Relaxed crystal structures

Ag2ZnSiSe4 (I-42m), relaxed in r2SCAN+rVV10:
{"group": "I-42m", "cell": {"a": 5.522, "c": 12.463}, "sites": [["Ag", "4d", 0, 0.5, 0.25], ["Zn", "2a", 0, 0, 0], ["Si", "2b", 0, 0, 0.5], ["Se", "8i", 0.2358, 0.2358, 0.3904]]}
